Relaxed point defects in LaZr3N5 (P2/m)

Each is one defect in a periodic cell, named by the atoms that it adds and removes. Nearby atoms may have rearranged, and its site needn't be the most stable one. Unless it was free, the lattice is the bulk crystal's, which may come from another functional.

One Zr vacancy (La12N60Zr35, charge -4), loosely relaxed in r2SCAN:
107
Lattice="-11.1712 0 -0.2439 -5.5856 9.9978 -0.122 1.5655 0 -14.6435" pbc="T T T"
Zr -9.619 3.333 -14.881
Zr -9.609 6.654 -14.854
Zr -12.402 8.345 -14.907
Zr -4.05 0.001 -14.756
Zr -6.816 1.666 -14.792
Zr -6.814 4.976 -14.786
Zr -6.832 8.325 -14.813
Zr -1.249 1.662 -14.702
Zr -4.043 3.332 -14.711
Zr -1.249 5.011 -14.691
Zr 1.555 0.002 -14.601
N -11.543 3.33 -13.77
N -14.268 8.33 -13.753
N -5.95 0 -13.659
N -5.962 3.336 -13.652
N -11.574 6.668 -13.747
N -8.693 1.666 -13.637
N -8.677 5.004 -13.627
N -5.967 6.663 -13.639
N -8.665 8.325 -13.611
N -0.39 0.004 -13.515
N -3.069 1.67 -13.489
N -3.081 5.004 -13.487
La -13.347 6.699 -12.086
La -7.699 9.995 -11.964
La -7.772 0.068 -11.867
La -7.823 3.279 -11.882
La -7.695 6.649 -11.947
La -2.025 3.355 -11.825
N -15.001 9.713 -10.239
N -6.478 1.664 -10.132
N -9.424 3.622 -10.111
N -12.257 5.008 -10.091
N -12.243 8.326 -10.131
N -6.659 5.015 -10.011
N -6.671 8.321 -9.971
N -1.064 1.671 -9.896
N -9.352 6.723 -9.888
N -3.751 0.009 -9.769
N -3.747 3.329 -9.772
N -3.77 6.614 -9.761
Zr -11.131 3.288 -9.137
Zr -11.274 6.66 -9.123
Zr -5.755 0.072 -9.037
Zr -5.76 3.261 -9.048
Zr -5.684 6.674 -8.988
Zr -14.094 8.368 -9.006
Zr 0.039 0.047 -8.911
Zr -8.509 4.97 -8.885
Zr -2.928 1.67 -8.75
Zr -8.524 8.358 -8.844
Zr -2.938 4.973 -8.723
N -10.474 1.669 -7.578
N -10.367 4.964 -7.576
N -13.138 6.628 -7.61
N -13.107 9.845 -7.604
N -4.838 1.67 -7.496
N -7.519 3.489 -7.484
N -7.559 6.706 -7.485
N -10.34 8.286 -7.501
N -4.782 8.367 -7.455
N -4.754 5.053 -7.375
N -2.052 0.015 -7.338
N -2.054 3.322 -7.338
Zr -12.224 8.345 -6.257
Zr -9.466 0.02 -6.152
Zr -6.676 1.662 -6.238
Zr -12.213 4.989 -6.244
Zr -9.465 3.315 -6.142
Zr -6.638 4.984 -6.134
Zr -6.627 8.337 -6.122
Zr -1.048 1.664 -6.019
Zr -9.477 6.672 -6.017
Zr -9.479 9.991 -6.007
Zr -3.896 3.336 -5.894
Zr -3.891 6.658 -5.884
N -11.379 3.329 -5.237
N -11.387 6.627 -5.201
N -14.092 8.337 -5.155
N -5.831 0.03 -5.114
N -8.525 1.663 -5.136
N -5.831 3.301 -5.116
N -5.805 6.701 -5.074
N -0.206 0.001 -4.994
N -8.509 4.996 -5.035
N -8.51 8.333 -5.011
N -2.952 1.668 -4.896
N -2.924 4.993 -4.889
La -13.083 6.678 -3.113
La -7.578 0.008 -3.024
La -7.527 3.319 -3.011
La -7.556 6.644 -2.996
La -7.474 9.988 -2.992
La -1.951 3.331 -2.881
N -12.152 5.003 -1.511
N -12.16 8.346 -1.528
N -6.569 1.664 -1.395
N -9.238 3.336 -1.356
N -6.574 4.995 -1.409
N -6.567 8.319 -1.393
N -9.253 0.009 -1.348
N -0.982 1.67 -1.283
N -9.259 6.676 -1.342
N -3.639 0.002 -1.24
N -3.655 3.342 -1.229
N -3.651 6.668 -1.233
Zr -5.595 6.675 -0.123

One interstitial N atom (La12N61Zr36, charge +1), loosely relaxed in r2SCAN:
109
Lattice="-11.1712 0 -0.2439 -5.5856 9.9978 -0.122 1.5655 0 -14.6435" pbc="T T T"
Zr -12.433 8.342 -14.941
Zr -1.262 4.928 -14.659
Zr -9.585 3.466 -14.478
Zr -3.9 0.034 -14.062
Zr -3.896 6.693 -14.015
N -11.206 6.777 -13.96
N -9.045 1.303 -13.86
N -5.674 3.359 -13.851
N -0.082 0.036 -13.822
N -6.078 0.047 -13.614
N -6.065 6.683 -13.626
N -0.499 3.325 -13.484
N -8.524 4.956 -13.543
N -13.909 8.075 -13.353
N -8.374 8.58 -13.309
N -2.791 1.464 -13.188
N -2.836 5.181 -13.173
N -8.6 2.088 -12.965
La -8.146 6.686 -12.084
La -13.426 9.948 -12.069
La -12.45 6.609 -12.021
La -2.476 3.31 -11.875
La -6.923 3.462 -11.906
La -6.83 9.994 -11.937
N -12.198 8.322 -10.058
N -12.19 5.02 -10.016
N -9.36 0.001 -9.898
N -6.597 1.706 -9.937
N -9.32 3.351 -9.899
N -6.605 4.974 -9.92
N -9.382 6.668 -9.888
N -6.601 8.37 -9.92
N -3.744 0.002 -9.766
N -1.016 1.639 -9.8
N -3.738 6.662 -9.759
N -3.786 3.331 -9.749
Zr -11.263 3.332 -9.141
Zr -5.677 0.008 -9.005
Zr -5.68 6.672 -9.033
Zr -14.079 8.319 -9.026
Zr -8.491 1.691 -8.927
Zr -8.492 4.998 -8.904
Zr -11.231 6.672 -8.934
Zr -8.487 8.352 -8.924
Zr -2.899 1.649 -8.788
Zr -5.648 3.328 -8.819
Zr -2.907 5.012 -8.78
Zr -0.054 0.005 -8.701
N -10.357 1.671 -7.573
N -10.36 4.997 -7.565
N -13.15 6.667 -7.617
N -10.367 8.332 -7.569
N -13.152 9.993 -7.62
N -7.568 3.33 -7.506
N -7.565 6.661 -7.509
N -7.565 9.993 -7.506
N -4.781 1.655 -7.449
N -1.981 3.325 -7.379
N -4.775 4.995 -7.436
N -4.771 8.326 -7.444
Zr -9.495 3.319 -6.202
Zr -12.229 5.004 -6.211
Zr -12.229 8.295 -6.196
Zr -9.489 9.983 -6.205
Zr -6.646 1.663 -6.091
Zr -6.642 4.97 -6.09
Zr -3.905 6.652 -6.08
Zr -6.641 8.341 -6.096
Zr -15.034 9.984 -6.1
Zr -1.058 1.641 -5.962
Zr -9.451 6.652 -5.991
Zr -3.873 3.322 -5.872
N -11.348 3.327 -5.232
N -11.387 6.65 -5.24
N -14.119 8.284 -5.183
N -11.337 9.985 -5.226
N -8.53 1.684 -5.098
N -5.815 3.319 -5.116
N -8.533 4.962 -5.094
N -5.752 6.659 -5.112
N -8.533 8.347 -5.104
N -5.801 9.986 -5.129
N -2.95 1.633 -4.978
N -2.95 5.007 -4.965
La -14.053 6.654 -3.194
La -8.292 3.315 -3.124
La -12.757 3.384 -3.115
La -12.62 9.934 -3.071
La -8.393 9.99 -3.101
La -7.114 6.685 -2.988
N -12.52 7.946 -1.902
N -6.85 4.753 -1.733
N -6.877 8.593 -1.732
N -1.315 1.485 -1.648
N -6.784 1.848 -1.615
N -9.137 0.002 -1.468
N -12.188 4.947 -1.468
N -9.17 6.703 -1.43
N -3.602 3.41 -1.286
N -9.539 3.249 -1.154
N -4.11 0.018 -1.022
N -4.079 6.696 -0.969
Zr -11.307 6.661 -0.836
Zr -0.165 0.072 -0.728
Zr -5.753 3.387 -0.74
Zr -8.347 1.602 -0.29
Zr -8.415 5.09 -0.219
Zr -8.398 8.295 -0.209
Zr -2.849 1.734 -0.086

One interstitial N atom (La12N61Zr36, charge +3), loosely relaxed in r2SCAN:
109
Lattice="-11.1712 0 -0.2439 -5.5856 9.9978 -0.122 1.5655 0 -14.6435" pbc="T T T"
Zr -12.286 4.934 -14.924
Zr -12.288 8.396 -14.917
Zr -6.748 1.604 -14.813
Zr -1.168 1.722 -14.69
Zr -9.539 3.234 -14.485
Zr -3.952 0.082 -14.368
N -11.325 6.66 -13.8
N -14.184 8.248 -13.814
N -11.564 3.318 -13.69
N -5.767 3.467 -13.738
N -5.772 9.854 -13.729
N -5.974 0.017 -13.568
N -8.556 4.892 -13.554
N -3.017 5.08 -13.591
N -8.579 8.426 -13.572
N -8.507 1.741 -13.51
N -2.912 1.569 -13.375
N -6.011 6.748 -12.959
N -5.039 6.651 -12.394
La -9.639 6.646 -12.225
La -13.496 6.657 -12.095
La -7.944 0.058 -12.012
La -2.372 3.276 -11.893
La -7.213 3.541 -11.897
La -7.233 9.789 -11.897
N -12.26 5.04 -10.101
N -12.261 8.309 -10.101
N -6.656 1.69 -9.964
N -9.368 0.01 -9.896
N -9.344 3.374 -9.927
N -6.619 4.949 -9.869
N -6.619 8.395 -9.867
N -9.344 9.973 -9.924
N -1.072 1.657 -9.843
N -3.785 3.338 -9.774
N -9.434 6.673 -9.837
N -3.77 6.673 -9.771
Zr -11.292 3.349 -9.176
Zr -11.292 9.995 -9.172
Zr -11.351 6.675 -9.017
Zr -5.737 6.67 -9.026
Zr -14.128 8.363 -8.98
Zr -8.529 1.701 -8.909
Zr -5.681 3.317 -8.869
Zr -8.527 5.016 -8.886
Zr -8.526 8.33 -8.886
Zr -0.095 0.031 -8.751
Zr -2.944 1.649 -8.784
Zr -2.957 4.984 -8.736
N -10.387 1.695 -7.571
N -13.182 6.67 -7.63
N -7.597 0.002 -7.504
N -7.595 3.327 -7.503
N -10.381 5 -7.547
N -7.595 6.671 -7.505
N -10.38 8.344 -7.547
N -2.007 0.018 -7.382
N -4.801 1.65 -7.446
N -2.011 3.342 -7.382
N -4.791 4.992 -7.41
N -4.789 8.352 -7.408
Zr -12.246 5 -6.25
Zr -12.247 8.334 -6.249
Zr -6.665 1.658 -6.148
Zr -9.507 3.339 -6.139
Zr -6.66 4.991 -6.11
Zr -6.66 8.346 -6.111
Zr -9.507 9.995 -6.139
Zr -1.079 1.678 -6.026
Zr -9.497 6.667 -5.988
Zr -3.938 6.668 -6.004
Zr -15.069 9.994 -6.041
Zr -3.898 3.342 -5.796
N -11.386 3.333 -5.255
N -11.434 6.668 -5.219
N -14.117 8.298 -5.186
N -5.8 0.005 -5.133
N -8.531 1.709 -5.06
N -5.863 3.316 -5.074
N -5.828 6.669 -5.116
N -0.278 0.023 -4.952
N -8.529 4.977 -5.027
N -8.529 8.359 -5.025
N -2.945 1.631 -4.938
N -2.946 5.039 -4.941
La -13.464 6.663 -3.301
La -7.822 3.212 -3.174
La -2.259 0.127 -3.054
La -12.491 3.322 -3.015
La -7.348 6.669 -3.035
La -6.926 0.004 -2.902
N -12.142 5.117 -1.627
N -12.128 8.232 -1.606
N -9.016 0.009 -1.376
N -6.526 5.018 -1.429
N -6.529 8.316 -1.425
N -6.474 1.739 -1.345
N -3.43 3.315 -1.255
N -9.331 3.352 -1.316
N -9.076 6.665 -1.304
N -9.324 9.982 -1.319
N -0.87 1.61 -1.186
N -3.632 6.673 -1.217
Zr -11.132 6.669 -0.724
Zr -5.588 3.425 -0.388
Zr -5.58 9.91 -0.374
Zr -8.459 4.858 -0.288
Zr -5.338 6.668 -0.327
Zr -8.456 8.47 -0.283

One interstitial N atom (La12N61Zr36, charge -1), loosely relaxed in r2SCAN:
109
Lattice="-11.1712 0 -0.2439 -5.5856 9.9978 -0.122 1.5655 0 -14.6435" pbc="T T T"
Zr -9.523 6.717 -14.857
Zr -12.292 8.28 -14.907
Zr -6.741 1.692 -14.781
Zr -12.302 5.066 -14.843
Zr -6.747 8.396 -14.792
Zr -3.925 0.022 -14.748
Zr -9.435 0.06 -14.727
Zr -6.735 4.961 -14.746
Zr -3.89 3.307 -14.558
N -11.407 6.69 -13.875
N -14.275 8.29 -13.934
N -11.411 3.367 -13.81
N -11.421 9.94 -13.786
N -8.68 4.956 -13.728
N -8.643 8.342 -13.704
N -0.273 0.101 -13.564
N -8.521 1.524 -13.523
N -2.974 1.671 -13.496
N -5.997 3.319 -13.548
N -2.993 4.888 -13.469
N -5.936 6.6 -13.492
N -6.051 7.564 -12.494
La -7.905 3.279 -12.06
La -3.913 6.663 -12.101
La -12.853 9.795 -12.049
La -7.323 9.903 -11.976
La -8.051 6.624 -11.946
La -1.784 3.47 -11.824
N -12.242 4.923 -9.998
N -12.242 8.383 -9.989
N -14.961 9.96 -10.002
N -6.672 1.629 -9.949
N -9.384 3.316 -9.872
N -6.698 5.002 -9.943
N -9.378 9.988 -9.883
N -1.055 1.652 -9.802
N -3.781 3.355 -9.791
N -9.402 6.649 -9.849
N -6.685 8.366 -9.82
N -3.853 6.662 -9.677
Zr -11.354 6.649 -9.167
Zr -11.292 3.306 -9.012
Zr -5.724 3.332 -9.022
Zr -14.13 8.324 -8.975
Zr -5.69 0.01 -8.88
Zr -8.543 1.635 -8.891
Zr -5.789 6.66 -8.916
Zr -8.562 8.356 -8.856
Zr -5.706 9.985 -8.879
Zr -2.956 1.664 -8.803
Zr -8.56 4.959 -8.844
Zr -2.965 4.994 -8.747
N -13.186 6.656 -7.623
N -13.19 9.996 -7.595
N -10.389 1.648 -7.531
N -7.606 3.319 -7.495
N -10.391 4.98 -7.538
N -7.609 6.644 -7.484
N -10.389 8.343 -7.528
N -4.808 1.674 -7.447
N -2.019 3.316 -7.368
N -4.822 4.975 -7.428
N -4.808 8.336 -7.386
N -2.032 0.009 -7.341
Zr -12.243 4.979 -6.237
Zr -12.237 8.337 -6.236
Zr -6.662 1.658 -6.11
Zr -6.657 4.991 -6.099
Zr -9.505 6.653 -6.119
Zr -6.655 8.311 -6.082
Zr -15.067 9.986 -6.136
Zr -1.082 1.666 -5.977
Zr -3.914 3.323 -5.975
Zr -9.472 9.991 -5.958
Zr -9.483 3.316 -5.945
Zr -3.899 6.661 -5.853
N -11.43 3.328 -5.212
N -11.397 6.655 -5.248
N -14.103 8.325 -5.163
N -11.421 9.995 -5.218
N -5.812 3.32 -5.108
N -8.544 5.013 -5.062
N -5.838 6.649 -5.09
N -8.548 8.297 -5.06
N -5.82 9.99 -5.1
N -8.522 1.644 -5.04
N -2.957 1.687 -4.929
N -2.953 4.972 -4.95
La -12.804 6.676 -3.118
La -7.959 6.665 -3.065
La -7.599 0.015 -2.961
La -7.146 3.347 -2.896
La -2.264 3.375 -2.907
La -1.577 0.027 -2.816
N -12.115 4.952 -1.598
N -14.678 6.645 -1.599
N -12.103 8.361 -1.59
N -6.57 8.233 -1.538
N -6.503 1.621 -1.361
N -9.083 3.353 -1.358
N -6.541 5.054 -1.427
N -9.231 0.047 -1.328
N -0.943 1.768 -1.349
N -9.212 6.675 -1.265
N -9.081 9.964 -1.35
N -3.721 3.344 -1.178
Zr -5.417 6.714 -0.692
Zr -11.111 3.433 -0.515
Zr -2.702 1.688 -0.065

One interstitial La atom (La13N60Zr36, charge +3), loosely relaxed in r2SCAN:
109
Lattice="-11.1712 0 -0.2439 -5.5856 9.9978 -0.122 1.5655 0 -14.6435" pbc="T T T"
Zr -12.24 4.944 -14.886
Zr -6.669 1.711 -14.762
Zr -6.715 5.033 -14.774
Zr -12.295 8.339 -14.81
Zr -1.115 1.643 -14.668
Zr -9.404 3.278 -14.744
Zr -3.837 3.39 -14.72
N -8.861 8.335 -13.984
N -8.577 1.675 -13.667
N -11.448 3.297 -13.717
N -5.819 6.783 -13.655
N -5.798 9.876 -13.665
N -3.045 1.668 -13.649
N -5.815 3.361 -13.638
N -8.563 4.903 -13.64
N -2.993 4.979 -13.559
N -11.461 6.625 -13.6
N -14.226 8.309 -13.558
N -5.921 0.047 -13.454
La -9.544 6.52 -12.308
La -4.003 0.126 -12.184
La -13.32 6.508 -12.065
La -5.283 8.328 -11.997
La -7.794 0.165 -11.95
La -7.267 3.625 -11.884
La -1.785 3.024 -11.778
N -12.254 5.012 -10.089
N -12.253 8.335 -10.076
N -15.013 9.981 -10.081
N -6.664 1.658 -9.958
N -9.364 3.375 -9.905
N -9.439 6.681 -9.858
N -9.44 9.991 -9.856
N -3.787 3.296 -9.786
N -6.646 4.936 -9.846
N -3.838 6.687 -9.842
N -6.617 8.334 -9.842
N -1.071 1.738 -9.74
Zr -11.278 3.371 -9.021
Zr -11.35 6.688 -9.001
Zr -14.162 8.335 -9.025
Zr -11.356 9.983 -9.003
Zr -8.557 1.707 -8.895
Zr -5.692 3.3 -8.87
Zr -8.548 5.016 -8.857
Zr -5.758 6.62 -8.938
Zr -8.534 8.335 -8.905
Zr -0.175 0.054 -8.821
Zr -2.973 4.965 -8.775
Zr -2.967 1.658 -8.731
N -10.389 1.675 -7.57
N -13.216 6.66 -7.643
N -7.631 0.003 -7.516
N -7.623 3.314 -7.485
N -10.408 5.009 -7.535
N -7.613 6.67 -7.509
N -10.419 8.332 -7.53
N -2.028 0 -7.393
N -4.823 1.66 -7.405
N -2.042 3.352 -7.365
N -4.804 4.992 -7.442
N -4.781 8.332 -7.414
Zr -12.262 5.003 -6.22
Zr -12.258 8.327 -6.183
Zr -15.102 9.994 -6.222
Zr -6.675 1.66 -6.088
Zr -6.672 4.989 -6.117
Zr -6.673 8.331 -6.142
Zr -1.088 1.673 -6.007
Zr -9.484 3.335 -5.985
Zr -9.513 6.668 -5.982
Zr -3.932 6.666 -5.993
Zr -9.516 9.991 -5.998
Zr -3.897 3.326 -5.828
N -11.424 3.324 -5.231
N -11.446 6.657 -5.204
N -14.161 8.328 -5.176
N -5.859 -0.001 -5.083
N -5.846 3.34 -5.092
N -5.833 6.661 -5.128
N -0.254 0.004 -5.008
N -8.556 1.646 -5.046
N -8.526 5.001 -5.046
N -8.51 8.334 -5.035
N -2.935 1.649 -4.922
N -2.97 5.026 -4.927
La -13.514 6.618 -3.208
La -7.853 0.023 -3.079
La -1.854 0.014 -2.954
La -7.356 3.371 -2.969
La -7.363 6.676 -3.046
La -1.61 3.314 -2.815
N -12.172 8.344 -1.722
N -12.155 5.078 -1.646
N -6.584 1.628 -1.547
N -6.508 8.339 -1.478
N -6.454 5.033 -1.372
N -9.1 6.643 -1.43
N -3.521 0.029 -1.312
N -9.134 3.333 -1.277
N -14.754 6.755 -1.312
N -14.733 9.915 -1.321
N -0.859 1.609 -1.25
N -3.487 3.341 -1.186
Zr -11.039 6.746 -0.847
Zr -5.425 0.001 -0.688
Zr -11.083 0.013 -0.349
Zr -5.478 6.626 -0.175
Zr -8.353 8.33 -0.19

One interstitial Zr atom (La12N60Zr37, charge +4), loosely relaxed in r2SCAN:
109
Lattice="-11.1712 0 -0.2439 -5.5856 9.9978 -0.122 1.5655 0 -14.6435" pbc="T T T"
Zr -9.799 6.64 -14.862
Zr 1.31 0.026 -14.63
Zr -9.754 3.321 -14.452
Zr -4.151 3.285 -14.286
N -11.785 6.636 -13.988
N -11.756 9.986 -13.991
N -6.085 6.681 -13.81
N -14.328 8.335 -13.83
N -6.103 9.942 -13.791
N -6.158 3.265 -13.731
N -8.738 8.311 -13.682
N -8.77 1.589 -13.62
N -0.561 3.384 -13.617
N -8.731 5.012 -13.538
N -3.203 5.062 -13.53
N -3.109 1.682 -13.356
La -13.474 6.657 -12.262
La -13.406 9.953 -12.247
La -7.718 6.671 -12.058
La -7.84 9.959 -12.067
La -7.499 3.305 -11.875
La -1.845 3.334 -11.737
N -12.251 4.979 -10.126
N -12.265 8.348 -10.146
N -9.364 0.012 -9.957
N -6.668 1.709 -10.013
N -6.665 4.989 -10.025
N -9.348 6.684 -9.968
N -6.668 8.338 -10.003
N -1.078 1.705 -9.893
N -9.342 3.337 -9.937
N -3.769 0.009 -9.837
N -3.754 3.355 -9.815
N -3.782 6.677 -9.832
Zr -11.296 6.683 -9.223
Zr -5.711 0.01 -9.086
Zr -11.248 3.346 -9.08
Zr -14.125 8.343 -9.051
Zr -5.668 3.346 -8.977
Zr -5.707 6.684 -9.028
Zr -0.126 0.007 -8.928
Zr -8.538 1.649 -8.938
Zr -8.528 5.017 -8.943
Zr -8.522 8.342 -8.944
Zr -2.944 1.677 -8.816
Zr -2.951 5.036 -8.813
N -10.392 5.016 -7.661
N -13.196 6.7 -7.663
N -13.199 9.991 -7.665
N -10.385 1.647 -7.614
N -10.418 8.342 -7.632
N -4.811 1.668 -7.538
N -7.565 3.363 -7.524
N -4.803 5.041 -7.491
N -7.575 6.691 -7.543
N -4.817 8.343 -7.47
N -1.992 0.003 -7.421
N -1.983 3.33 -7.401
Zr -12.226 4.988 -6.318
Zr -12.253 8.34 -6.308
Zr -6.639 1.699 -6.199
Zr -6.634 5.02 -6.155
Zr -9.501 6.694 -6.186
Zr -9.501 9.992 -6.176
Zr -9.482 0.02 -6.075
Zr -9.39 3.347 -6.111
Zr -6.659 8.343 -6.116
Zr -1.055 1.665 -6.039
Zr -3.805 3.345 -5.984
Zr -3.891 6.67 -5.943
N -11.331 3.343 -5.336
N -11.412 6.67 -5.292
N -5.835 0.018 -5.167
N -5.747 3.345 -5.209
N -8.554 5.066 -5.187
N -2.97 1.62 -5.057
N -8.531 1.651 -5.144
N -8.565 8.342 -5.125
N -2.941 5.035 -5.029
N -5.812 6.696 -5.007
N -14.168 8.345 -5.05
N -0.229 0.001 -4.889
La -12.859 6.466 -3.256
La -7.344 0.215 -3.164
La -7.911 6.46 -3.164
La -2.302 0.212 -3.037
La -11.042 3.057 -2.933
La -5.496 3.549 -2.788
Zr -4.759 8.308 -2.813
N -15.061 9.8 -1.955
N -3.873 6.826 -1.713
N -6.597 8.327 -1.675
N -12.176 4.978 -1.502
N -12.178 8.332 -1.519
N -6.591 1.66 -1.373
N -6.685 5.071 -1.404
N -9.437 6.606 -1.438
N -3.817 0.035 -1.323
N -9.603 3.308 -1.259
N -1.059 1.619 -1.207
N -4.045 3.311 -1.11
Zr -14.104 8.31 -0.465
Zr -8.488 1.736 -0.327
Zr -8.566 4.958 -0.328
Zr -8.592 8.321 -0.341
Zr -11.388 9.934 -0.305
Zr -2.971 1.671 -0.173
Zr -2.913 4.903 -0.227
Zr -5.847 6.582 -0.154

N in place of one La atom (La11N61Zr36, charge -4), relaxed in r2SCAN:
108
Lattice="-11.1712 0 -0.2439 -5.5856 9.9978 -0.122 1.5655 0 -14.6435" pbc="T T T"
Zr -12.338 8.347 -14.942
Zr -6.725 4.929 -14.751
Zr -12.325 5.072 -14.831
Zr -6.797 8.391 -14.71
Zr -1.214 1.582 -14.565
Zr -15.014 9.995 -14.412
Zr -9.427 6.53 -14.346
N -5.333 0.072 -14.197
Zr -3.843 3.395 -14.136
N -11.315 3.267 -13.854
N -8.611 1.849 -13.793
N -5.753 6.64 -13.747
N -11.526 6.731 -13.719
N -3.113 8.008 -13.741
N -5.892 9.975 -13.691
N -5.97 3.233 -13.598
N -8.418 5.076 -13.34
N -8.475 8.076 -13.321
N -2.817 4.857 -13.177
N -13.575 8.978 -13.174
N -2.862 1.883 -13.127
La -9.602 9.965 -12.45
La -7.887 3.076 -12.054
La -13.359 6.898 -12.082
La -7.081 6.756 -11.881
La -1.478 3.235 -11.73
N -12.198 5.006 -9.99
N -12.192 8.317 -9.969
N -6.617 1.719 -9.876
N -9.375 3.353 -9.873
N -6.61 5.048 -9.871
N -9.335 6.695 -9.866
N -9.402 0.032 -9.819
N -3.825 0.019 -9.757
N -6.609 8.28 -9.819
N -1.021 1.758 -9.678
N -3.745 3.346 -9.738
N -3.774 6.69 -9.742
Zr -11.268 6.681 -9.053
Zr -5.748 0.023 -8.95
Zr -5.687 3.358 -8.965
Zr -14.102 8.383 -9.044
Zr -0.151 0.02 -8.886
Zr -8.516 1.676 -8.918
Zr -11.249 3.36 -8.924
Zr -8.496 5.022 -8.91
Zr -8.52 8.356 -8.901
Zr -2.939 1.678 -8.776
Zr -2.912 5.018 -8.772
Zr -5.66 6.687 -8.816
N -13.161 6.663 -7.59
N -7.576 0.023 -7.522
N -10.372 1.703 -7.528
N -7.576 3.369 -7.486
N -10.357 5.018 -7.523
N -7.573 6.68 -7.461
N -10.356 8.329 -7.528
N -2.013 0.019 -7.351
N -4.775 1.701 -7.414
N -4.77 5.019 -7.405
N -4.787 8.346 -7.415
N -1.988 3.358 -7.329
Zr -9.504 0.02 -6.231
Zr -12.236 4.999 -6.189
Zr -12.225 8.35 -6.205
Zr -6.64 1.666 -6.091
Zr -6.647 5.029 -6.088
Zr -9.478 6.685 -6.113
Zr -6.649 8.328 -6.058
Zr -3.896 3.343 -5.996
Zr -9.458 3.355 -5.99
Zr -3.874 0.014 -5.867
Zr -1.066 1.706 -5.922
Zr -3.871 6.67 -5.862
N -14.136 8.367 -5.27
N -11.394 3.352 -5.2
N -11.363 6.679 -5.226
N -5.804 0.013 -5.136
N -8.547 1.661 -5.139
N -5.783 3.349 -5.117
N -8.528 5.033 -5.066
N -5.814 6.679 -5.09
N -8.528 8.327 -5.055
N -0.167 0.017 -4.967
N -2.948 1.711 -4.919
N -2.95 4.99 -4.933
La -14.037 9.977 -3.282
La -7.197 3.423 -2.97
La -12.746 6.553 -3.041
La -8.085 6.67 -2.958
La -2.588 3.358 -2.804
La -1.52 0.002 -2.737
N -12.47 8.537 -2.053
N -6.883 1.431 -2.009
N -14.672 6.522 -1.554
N -6.707 8.141 -1.552
N -12.181 4.885 -1.498
N -6.677 5.175 -1.506
N -1.167 1.881 -1.447
N -9.084 3.349 -1.423
N -9.106 9.975 -1.43
N -15.095 9.965 -1.296
Zr -5.69 0.007 -1.214
N -9.481 6.646 -1.167
N -3.944 3.275 -1.01
Zr -11.216 3.234 -0.606
Zr -5.606 6.723 -0.492
Zr -8.338 1.681 -0.254

N in place of one Zr atom (La12N61Zr35, charge +1), loosely relaxed in r2SCAN:
108
Lattice="-11.1712 0 -0.2439 -5.5856 9.9978 -0.122 1.5655 0 -14.6435" pbc="T T T"
Zr -12.36 8.23 -14.909
Zr -12.241 4.954 -14.784
Zr -6.767 8.296 -14.792
Zr -3.904 0.111 -14.727
Zr -1.183 1.76 -14.637
Zr -9.37 3.423 -14.645
N -7.318 0.734 -14.499
Zr -3.866 6.622 -14.172
N -8.347 1.424 -13.867
N -6.247 0.392 -13.821
N -11.268 6.853 -13.839
N -11.583 3.325 -13.655
N -5.292 3.782 -13.702
N -0.072 0.072 -13.633
N -8.485 4.912 -13.605
N -5.935 6.777 -13.557
N -8.613 8.427 -13.612
N -14.095 8.224 -13.533
N -3.064 1.543 -13.432
N -2.685 5.323 -13.134
La -6.401 2.437 -12.402
La -15.222 9.87 -12.332
La -7.762 6.39 -11.995
La -2.5 3.413 -11.91
La -12.637 6.876 -11.933
La -7.859 9.925 -11.89
N -12.258 5.041 -10.031
N -6.678 8.379 -9.959
N -6.61 1.706 -9.901
N -9.419 3.321 -9.878
N -6.654 5.043 -9.915
N -9.396 6.661 -9.892
N -12.211 8.281 -9.92
N -9.379 9.995 -9.925
N -9.443 0.002 -9.839
N -1.116 1.626 -9.831
N -3.827 3.344 -9.781
N -3.772 6.715 -9.77
Zr -11.341 3.322 -9.148
Zr -5.745 0.008 -9.003
Zr -5.711 6.696 -8.983
Zr -14.117 8.354 -8.978
Zr -8.545 1.699 -8.948
Zr -5.746 3.39 -8.935
Zr -8.551 4.969 -8.917
Zr -11.269 6.642 -8.921
Zr -8.55 8.291 -8.866
Zr -2.967 5.041 -8.773
Zr -0.188 0.026 -8.738
Zr -2.99 1.693 -8.743
N -10.418 1.665 -7.559
N -13.196 6.649 -7.586
N -13.193 9.99 -7.617
N -7.613 3.336 -7.524
N -10.401 4.991 -7.54
N -7.619 6.682 -7.498
N -10.384 8.31 -7.518
N -7.621 9.995 -7.497
N -4.804 1.642 -7.425
N -2.045 3.328 -7.381
N -4.817 5.026 -7.439
N -4.816 8.325 -7.408
Zr -12.268 4.989 -6.223
Zr -12.267 8.293 -6.194
Zr -9.531 9.981 -6.153
Zr -6.68 1.666 -6.138
Zr -9.52 3.315 -6.132
Zr -6.682 4.963 -6.098
Zr -6.681 8.324 -6.099
Zr -15.093 9.971 -6.102
Zr -1.09 1.642 -5.97
Zr -3.942 6.643 -5.993
Zr -9.496 6.643 -5.933
Zr -3.908 3.315 -5.842
N -11.403 3.32 -5.23
N -11.458 6.642 -5.176
N -11.412 9.991 -5.228
N -8.566 1.652 -5.095
N -5.849 3.309 -5.133
N -8.557 4.947 -5.062
N -5.825 6.651 -5.119
N -14.137 8.282 -5.133
N -8.562 8.344 -5.062
N -5.86 9.985 -5.09
N -2.975 1.627 -4.951
N -2.968 5.016 -4.921
La -13.55 6.587 -3.178
La -8.099 9.995 -3.127
La -7.125 0.031 -2.988
La -8.062 3.165 -3.005
La -12.658 3.394 -3.038
La -7.111 6.654 -2.965
N -6.711 4.726 -1.733
N -12.217 8.242 -1.633
N -6.685 8.552 -1.621
N -6.374 1.625 -1.545
N -1.105 1.576 -1.463
N -12.071 5.063 -1.428
N -9.061 6.748 -1.367
N -9.453 3.577 -1.33
N -3.457 3.453 -1.218
N -3.762 0.08 -1.124
N -9.094 0.273 -1.095
N -3.821 6.785 -1.073
Zr -5.584 3.309 -0.684
Zr -0.132 0.054 -0.56
Zr -11.114 6.741 -0.54
Zr -8.276 5.022 -0.222
